Relaxed structures: amorphous Al45Si32Na23 oxide

A learned potential made each cell by melting and quenching, and DFT then relaxed it at 0 K.

A cell of the glass, with its volume free (Al19Na9O59Si13), relaxed in r2SCAN+rVV10:
100
Lattice="11.0643 0 0 0 11.0643 0 0 0 11.0643" pbc="T T T"
O 1.412 9.689 0.093
O 0.064 3.596 0.156
Si 1.275 0.211 0.278
O 5.748 8.272 0.267
Al 2.426 6.338 0.408
O 8.022 7.057 0.817
Al 5.445 9.986 0.778
Si 6.461 6.877 0.917
Si 9.825 3.121 1.002
Al 9.414 6.084 1.046
O 8.902 4.425 1.338
O 1.315 7.201 1.343
O 3.784 9.931 1.301
O 3.577 5.77 1.579
O 1.356 0.823 1.748
O 6.45 10.65 1.929
O 10.282 2.468 2.379
O 5.926 6.488 2.438
O 10.044 6.728 2.551
Si 4.295 6.466 2.801
Al 0.643 7.532 2.845
Si 3.4 9.525 2.79
Al 0.613 1.655 3.061
O 4.083 8.072 3.126
O 1.844 9.251 3.241
O 7.883 8.789 3.337
Al 7.449 10.454 3.278
Na 9.489 4.156 3.629
Al 9.221 7.849 3.657
O 10.679 8.845 3.722
O 8.344 0.792 3.754
O 3.867 10.667 3.835
O 1.307 2.88 4.123
O 0.323 0.335 4.172
O 5.607 1.754 4.189
O 3.954 5.782 4.245
O 1.041 6.619 4.326
Si 0.738 9.883 4.337
Na 6.143 7.884 4.372
Al 7.342 1.881 4.64
Si 5.009 0.346 4.686
O 7.629 3.601 4.812
O 6.296 10.386 4.821
Na 5.31 4.062 4.916
O 9.243 6.917 5.135
Al 2.541 6.19 5.242
Al 10.942 5.973 5.646
Na 9.787 0.642 5.698
Si 1.496 3.201 5.686
O 1.499 4.858 5.925
O 1.1 9.641 5.885
O 9.914 4.597 6.007
Al 8.126 4.657 6.133
O 4.371 0.533 6.184
O 3.008 2.801 6.191
O 7.561 1.111 6.298
O 6.846 5.815 6.447
O 2.768 7.421 6.436
O 6.572 8.456 6.404
O 8.984 9.676 6.364
Al 7.275 10.192 6.465
O 0.377 2.457 6.614
Al 9.32 7.986 6.6
Si 4.189 1.984 6.945
O 5.523 2.89 6.886
O 10.96 7.28 6.857
Al 1.35 8.276 6.99
Na 4.461 9.017 7.212
Si 6.828 7.173 7.369
Al 7.081 2.325 7.49
Al 10.134 3.258 7.597
O 8.298 3.585 7.557
O 8.357 7.357 7.947
Na 0.764 0.194 7.962
O 6.543 10.469 8.074
O 5.607 7.213 8.43
O 3.821 1.655 8.469
O 9.836 1.66 8.522
O 1.092 8.816 8.611
O 10.977 4.312 8.692
O 6.809 1.852 9.138
O 3.561 9.813 9.086
Si 6.832 0.254 9.393
Na 10.078 8.056 9.549
Al 3.842 0.343 9.619
Na 2.386 3.061 9.683
Al 2.29 8.916 9.868
Si 9.502 1.097 9.998
Al 4.968 7.205 10.005
O 8.329 10.986 9.991
Si 0.232 4.848 10.156
O 1.809 5.178 10.323
O 3.249 7.435 10.312
O 5.511 0.015 10.403
O 2.439 0.953 10.463
Na 7.111 3.788 10.515
O 10.879 0.528 10.613
O 10.338 6.068 10.632
O 5.821 5.873 10.863
O 8.917 2.228 11.044

A cell of the glass, with its volume free (Al18Na10O58Si13), relaxed in r2SCAN+rVV10:
99
Lattice="10.78 0 0 0 10.78 0 0 0 10.78" pbc="T T T"
O 4.822 0.513 0.104
Si 0.457 2.055 0.185
Al 3.076 7.176 0.302
Si 9.317 0.027 0.7
O 1.729 2.913 0.723
O 9.231 6.331 0.996
O 2.706 5.55 1.129
Na 0.179 8.062 1.119
O 10.547 0.98 1.274
Al 7.024 9.097 1.385
Na 5.921 5.502 1.463
O 2.876 8.351 1.529
Al 4.667 0.232 1.768
O 8.467 10.007 1.819
O 7.122 7.463 2.007
Na 9.841 4.073 2.076
O 2.998 0.096 2.278
O 5.557 9.498 2.315
Si 8.534 6.728 2.417
O 3.696 3.733 2.517
O 5.387 1.516 2.704
Si 3.235 5.307 2.684
Si 2.521 9.392 2.654
O 4.366 6.42 2.954
Na 1.951 1.869 3.093
O 0.989 9.258 3.058
O 8.233 5.386 3.228
O 9.583 7.597 3.289
Al 5.093 8.017 3.324
Si 4.832 2.866 3.375
Na 7.614 0.553 3.54
O 5.981 3.956 3.455
O 8.509 2.723 3.56
O 2.001 5.317 3.729
O 3.564 8.938 3.957
Al 7.555 4.068 4.119
O 0.422 3.193 4.182
O 10.083 0.428 4.269
Al 9.808 2.099 4.532
Al 0.444 9.998 4.548
O 6.212 7.859 4.605
O 4.029 2.459 4.726
Si 1.028 4.567 4.819
Al 9.94 7.159 4.939
O 10.634 5.58 5.198
O 1.979 10.643 5.168
Si 3.248 9.695 5.453
O 0.178 8.513 5.637
O 7.224 4.321 5.859
O 8.521 7.1 5.896
Si 7.035 7.707 5.974
O 9.038 2.169 6.081
Al 3.596 3.353 6.123
O 1.962 4.174 6.117
O 4.557 10.325 6.072
O 4.56 4.786 6.178
O 2.715 8.428 6.349
Si 6.046 5.014 6.723
O 7.097 9.127 6.725
O 6.212 6.605 6.89
Si 1.206 8.281 6.971
Na 6.827 2.158 7.106
Na 9.218 4.971 7.115
Al 5.629 9.841 7.38
O 1.114 6.774 7.492
Na 3.85 6.837 7.497
Si 9.615 2.023 7.571
O 0.206 2.847 7.638
O 3.236 2.603 7.656
Al 1.746 3.476 7.849
O 9.711 0.479 8.035
O 0.965 9.407 8.072
O 6.045 4.331 8.212
O 6.14 0.417 8.305
O 8.536 2.847 8.445
O 4.93 8.64 8.408
Na 8.422 9.114 8.599
Al 0.148 10.555 9.05
Na 3.468 0.804 9.083
Al 0.809 6.134 9.111
O 1.878 4.605 9.231
O 9.899 5.783 9.165
O 7.393 7.146 9.54
Al 5.873 7.997 9.716
O 1.039 1.122 9.754
Si 5.965 3.899 9.766
Al 6.351 0.523 10.034
O 6.462 2.39 9.989
Al 8.303 2.734 10.16
Al 8.509 6.009 10.17
O 1.612 7.216 10.178
O 4.523 4.125 10.438
O 10.015 9.798 10.393
O 7.407 4.512 10.485
O 6.692 9.471 10.491
O 8.191 0.968 10.71
O 4.741 7.068 10.66
O 9.959 3.059 10.765
Al 2.777 4.145 10.762

A cell of the glass, with its volume free (Al19Na9O59Si13), relaxed in r2SCAN+rVV10:
100
Lattice="11.2579 0 0 0 11.2579 0 0 0 11.2579" pbc="T T T"
Si 7.463 0.198 0.221
O 6.419 1.465 0.432
O 5.922 5.638 0.482
Si 4.765 4.514 0.609
Al 2.757 10.122 0.686
O 1.9 0.474 0.768
O 3.329 5.123 0.929
Al 1.82 6.001 1.095
Na 6.127 8.438 1.269
O 4.298 10.013 1.437
Na 2.541 2.927 1.489
O 0.696 4.717 1.638
O 10.691 11.035 1.571
O 7.95 11.106 1.697
O 5.082 3.386 1.793
Si 6.014 2.054 1.923
Si 0.961 11.232 2.028
Na 9.045 3.94 2.08
O 1.628 9.71 2.072
O 1.969 7.053 2.448
Al 9.338 10.876 2.647
O 5.088 0.933 2.658
O 7.315 2.439 2.799
Si 4.749 10.585 2.91
Si 0.691 4.317 3.229
Al 1.506 8.435 3.315
O 5.93 9.531 3.35
O 1.098 0.843 3.358
O 10.829 3.153 3.466
O 2.143 3.886 3.732
O 8.783 9.572 3.698
O 9.497 0.914 3.853
O 3.614 10.646 4.025
O 0.033 5.587 4.1
Al 7.912 1.63 4.235
O 8.59 4.915 4.19
Al 11.068 1.636 4.288
Na 2.936 6.043 4.283
O 0.03 8.842 4.262
Na 3.131 1.802 4.356
Al 7.203 9.976 4.443
O 6.911 0.357 4.778
O 2.447 8.444 4.814
Si 9.916 5.717 4.913
Al 9.654 8.802 5.059
O 9.327 7.143 5.182
O 7.906 2.71 5.62
Al 3.311 9.944 5.643
Si 8.226 4.265 5.663
Al 0.938 8.621 5.843
O 0.139 1.449 5.966
O 7.918 9.345 6.005
O 9.723 4.711 6.266
O 3.943 0.232 6.437
O 3.589 2.775 6.454
O 7.046 5.058 6.453
O 0.745 7.032 6.537
O 1.644 10.165 6.458
Na 6.155 1.366 6.563
O 3.5 5.97 6.574
O 10.524 9.188 6.641
O 4.296 8.932 6.689
Al 0.821 0.341 7.11
Al 3.514 4.299 7.253
Si 3.463 1.427 7.38
Na 0.058 3.319 7.429
Al 4.196 7.418 7.394
Al 1.849 6.19 7.462
Si 7.796 9.931 7.506
O 8 0.267 7.608
Si 6.336 5.363 7.87
O 2.005 1.248 8.03
O 5.165 4.191 8.047
O 1.937 4.547 7.976
O 5.656 6.779 8.06
Si 10.583 9.468 8.247
O 6.567 9.375 8.367
O 10.951 11.036 8.406
O 4.616 1.48 8.554
O 2.681 7.409 8.564
O 8.959 9.264 8.647
Na 4.505 10.299 8.59
Al 8.513 1.352 8.876
O 9.648 2.71 8.935
O 7.434 5.187 9.072
O 0.325 8.55 9.126
O 7.159 2.542 9.155
Al 5.432 2.815 9.278
Al 8.438 3.757 9.647
Si 1.757 8.046 9.818
Al 7.458 8.928 9.831
O 8.664 0.587 10.448
O 2.579 9.32 10.415
Na 11.084 0.809 10.511
O 4.661 3.578 10.566
Al 7.4 5.838 10.845
O 7.661 7.525 10.751
O 1.45 6.907 10.882
O 6.76 10.125 10.884
O 8.521 4.528 11.195

A cell of the glass, with its volume free (Al18Na10O58Si13), relaxed in r2SCAN+rVV10:
99
Lattice="10.8514 0 0 0 10.8514 0 0 0 10.8514" pbc="T T T"
Si 4.046 1.485 0
O 0.382 1.961 0.081
O 6.202 5.885 0.349
Al 4.484 6.639 0.317
O 3.579 8.586 0.35
O 8.496 4.296 0.648
O 5.393 0.993 0.757
Al 6.747 2.093 0.941
O 2.941 2.27 0.892
Na 6.973 9.911 0.903
O 8.238 1.241 1.087
Al 1.486 1.185 1.222
Si 10.457 9.047 1.297
O 10.739 10.669 1.31
Al 7.033 4.862 1.527
O 1.154 8.415 1.615
Si 2.666 9.119 1.674
O 6.093 3.426 1.769
O 2.5 10.711 1.782
Al 9.707 1.086 2.015
O 4.296 6.385 2.026
Na 4.061 4.118 2.436
O 9.31 8.784 2.399
O 0.54 2.038 2.541
O 6.431 8.45 2.536
Al 4.95 7.666 3.006
O 3.484 8.703 2.989
O 7.432 5.462 3.052
Al 7.912 8.527 3.46
O 9.247 0.822 3.636
Na 4.06 0.08 3.664
Si 1.071 2.659 3.949
O 2.693 2.325 4.023
O 0.963 4.309 4.136
Na 2.17 7.201 4.23
Si 7.961 5.707 4.521
O 4.958 7.051 4.64
O 8.39 7.244 4.567
O 7.674 9.669 4.791
O 4.179 4.336 4.902
O 9.341 4.873 4.894
O 5.146 1.875 5.082
O 0.134 2.084 5.128
Si 9.542 1.204 5.157
Si 3.819 2.795 5.189
O 5.034 9.678 5.226
Si 0.031 4.994 5.318
Al 5.174 5.588 5.602
O 8.294 2.107 5.719
O 6.888 5.223 5.651
Na 9.713 8.496 5.734
O 0.567 6.455 5.819
Si 6.509 9.768 5.878
Al 4.529 8.127 6.034
O 2.769 8.479 5.966
Al 6.601 1.787 6.117
O 9.947 10.84 6.122
O 2.98 2.591 6.556
O 6.703 0.197 6.832
O 0.217 4.222 6.751
O 4.404 6.457 6.946
O 6.266 8.463 6.923
Na 8.554 4.027 6.986
Al 1.674 3.411 7.351
O 6.23 2.763 7.509
Si 2.373 8.781 7.494
Al 0.901 6.085 7.634
O 1.258 9.911 7.701
Al 10.403 10.291 7.704
Na 2.913 0.754 7.913
O 9.458 8.884 7.938
O 2.278 4.908 8.02
O 2.083 7.353 8.235
O 3.763 9.314 8.165
O 1.163 2.27 8.529
Al 3.697 6.014 8.563
Al 6.338 8.439 8.678
O 5.276 4.811 8.839
O 10.494 6.358 8.791
Na 7.634 0.517 8.9
Si 5.691 3.25 8.913
O 7.846 4.911 8.94
O 9.979 0.574 8.951
Al 9.438 7.697 9.19
O 9.574 3.077 9.261
O 7.659 7.447 9.27
Si 10.714 1.91 9.429
O 5.122 7.25 9.371
Al 6.574 6.009 9.485
O 4.423 2.485 9.575
O 5.976 9.803 9.683
Al 4.222 9.61 9.841
O 6.955 2.795 10.005
Si 8.368 3.835 9.987
O 3.346 0.245 10.097
Na 2.182 3.846 10.277
O 3.204 5.838 10.304
Na 1.274 7.101 10.455
O 10.071 8.39 10.722

A cell of the glass, with its volume free (Al19Na9O61Si14), relaxed in r2SCAN+rVV10:
103
Lattice="10.9671 0 0 0 10.9671 0 0 0 10.9671" pbc="T T T"
O 4.509 5.575 0.043
Na 6.433 3.989 0.117
O 0.013 5.601 0.205
Si 0.65 10.042 0.172
Al 9.542 1.285 0.378
Al 0.551 3.966 0.48
O 7.347 9.466 0.55
O 4.337 1.04 0.825
Na 3.495 3.453 0.822
Al 6.019 8.252 0.816
O 4.37 8.684 0.79
O 10.467 9.117 0.83
O 2.013 10.168 0.994
O 10.028 2.918 1.061
Al 8.934 9.569 1.534
O 9.026 0.305 1.681
O 1.554 4.065 1.929
Na 0.553 7.185 1.887
Al 3.25 9.382 1.906
O 5.839 3.651 2.179
O 6.373 7.322 2.282
Na 4.707 5.624 2.447
Al 4.625 0.967 2.484
Si 9.774 2.899 2.711
O 8.69 8.469 2.873
O 6.384 1.103 2.961
O 8.224 3.012 3.048
O 2.282 8.432 3.023
O 4.25 10.331 3.05
O 3.664 2.209 3.196
Si 6.621 2.753 3.207
O 10.62 1.698 3.332
O 10.363 4.275 3.35
Si 1.048 4.36 3.428
Si 7.259 8.015 3.448
O 0.367 10.144 3.735
O 1.439 5.843 3.848
O 6.449 9.354 3.994
Al 7.115 0.013 4.302
Si 10.405 0.396 4.273
Si 1.603 9.191 4.302
O 8.816 0.179 4.461
O 1.589 3.246 4.495
Si 3.166 2.866 4.565
Na 8.17 4.821 4.664
O 6.352 2.907 4.791
O 3.85 4.373 4.755
O 7.422 7.18 4.839
Al 4.565 9.906 4.811
O 2.802 9.949 5.106
O 0.863 8.104 5.241
O 5.7 0.271 5.403
Al 1.24 6.427 5.478
Na 9.648 7.796 5.585
O 0.125 0.682 5.727
O 3.657 1.964 5.807
Al 5.43 1.941 5.951
O 4.938 8.597 6.104
Si 4.004 5.141 6.181
O 10.826 5.687 6.183
O 5.488 5.766 6.232
O 2.939 6.43 6.182
Al 6.687 8.177 6.175
O 7.83 9.504 6.384
O 10.022 2.881 6.794
O 8.201 4.77 6.889
Na 2.41 0.224 6.965
Si 10.538 1.411 7.065
Al 3.63 7.831 7.141
Al 9.93 4.585 7.179
Al 6.802 5.571 7.36
O 9.189 0.549 7.546
O 5.943 2.526 7.477
O 3.684 4.255 7.48
O 10.188 9.03 7.511
O 2.332 8.834 7.602
Si 8.862 9.929 7.555
O 7.158 7.286 7.665
O 0.743 1.285 8.133
Na 8.059 2.499 8.174
Al 0.752 8.541 8.306
Al 4.928 3.529 8.437
O 4.285 7.175 8.645
O 10.085 4.689 8.914
O 5.941 5.054 8.879
O 0.549 6.926 8.88
O 8.021 9.583 8.985
Al 7.757 7.8 9.257
O 3.048 0.757 9.486
O 5.609 0.062 9.717
Al 1.434 1.481 9.701
Si 10.429 6.07 9.698
Si 5.078 6.297 9.735
O 1.003 9.548 9.678
Na 3.324 9.317 9.772
O 4.805 2.701 9.944
O 9.058 6.939 9.898
Si 4.468 1.117 10.2
O 8.215 1.241 10.223
O 6.322 7.347 10.248
Al 7.256 10.748 10.189
O 1.509 3.04 10.389
O 0.168 0.661 10.814

A cell of the glass, with its volume free (Al18Na10O58Si13), relaxed in r2SCAN+rVV10:
99
Lattice="10.7396 0 0 0 10.7396 0 0 0 10.7396" pbc="T T T"
O 7.733 8.907 0.02
Na 1.785 5.629 0.216
O 5.921 3.406 0.252
O 2.713 3.512 0.484
Al 3.816 10.584 0.529
O 10.357 3.97 0.62
Al 4.397 3.896 0.902
Al 0.425 10.566 1.236
O 2.209 0.724 1.251
O 4.555 5.516 1.339
O 1.034 8.959 1.467
Si 8.227 9.026 1.543
O 9.389 10.186 1.507
O 3.715 9.157 1.624
Na 6.667 6.245 1.739
Al 2.514 2.359 1.778
Na 7.98 1.181 1.873
O 8.662 7.501 1.98
Si 9.756 4.092 2.11
O 8.171 4.378 2.106
O 4.983 0.355 2.205
Si 2.368 8.481 2.204
O 2.392 6.891 2.281
O 4.176 2.775 2.371
O 7.028 9.474 2.53
Al 4 6.266 2.785
O 9.871 2.584 2.861
O 10.493 5.323 2.896
Al 5.271 9.35 2.942
O 0.381 0.283 3.198
Si 5.127 1.678 3.153
O 6.634 2.256 3.244
Al 9.65 6.829 3.185
O 5.062 7.594 3.156
O 1.628 2.66 3.262
Al 7.284 3.856 3.536
Si 0.306 1.894 3.765
O 2.184 9.106 3.785
O 6.136 5.059 3.872
O 10.442 8.282 3.886
Si 0.672 9.607 4.042
O 3.516 5.455 4.285
Na 1.341 5.398 4.58
O 4.531 1.523 4.664
O 5.11 9.674 4.723
O 8.939 6.611 4.841
Na 6.693 7.823 4.818
O 8.393 3.918 4.892
Na 3.027 3.131 4.955
Al 5.026 5.286 5.165
O 0.231 1.824 5.353
Na 3.695 8.059 5.363
Al 9.701 8.268 5.606
O 0.207 9.883 5.558
Si 8.942 5.174 5.747
Al 5.2 0.301 5.751
O 8.249 9.152 5.87
O 6.844 0.68 6.166
O 10.468 4.9 6.175
O 5.363 6.633 6.173
O 4.787 3.928 6.301
Na 7.049 2.939 6.529
Al 0.019 0.594 6.593
O 2.226 4.274 6.915
O 10.597 7.562 6.854
Si 7.857 10.374 6.878
O 7.936 5.38 6.984
O 9.193 0.461 7.316
Si 3.73 4.173 7.522
O 4.547 0.387 7.619
Al 0.66 4.632 7.635
O 3.922 8.27 7.688
O 1.201 0.328 7.84
Al 4.915 6.848 7.823
O 7.203 9.772 8.224
O 3.679 2.77 8.364
Si 10.648 7.317 8.442
O 4.165 5.395 8.464
O 6.268 2.321 8.642
O 10.664 3.389 8.626
Al 7.828 6.029 8.584
Al 4.016 9.651 8.649
Si 4.762 1.636 8.744
O 0.874 6.037 8.714
O 6.402 7.076 8.854
O 9.19 6.962 9.039
O 0.433 8.716 9.101
Si 1.102 10.18 9.193
Na 1.744 2.242 9.543
O 7.92 4.428 9.478
Al 6.601 8.759 9.505
Na 8.829 0.004 9.689
O 2.647 10.027 9.712
Si 7.012 3.076 9.916
Al 9.535 3.498 9.904
O 5.075 9.438 10.025
O 4.401 1.175 10.22
O 0.267 0.321 10.275
O 8.331 2.205 10.348
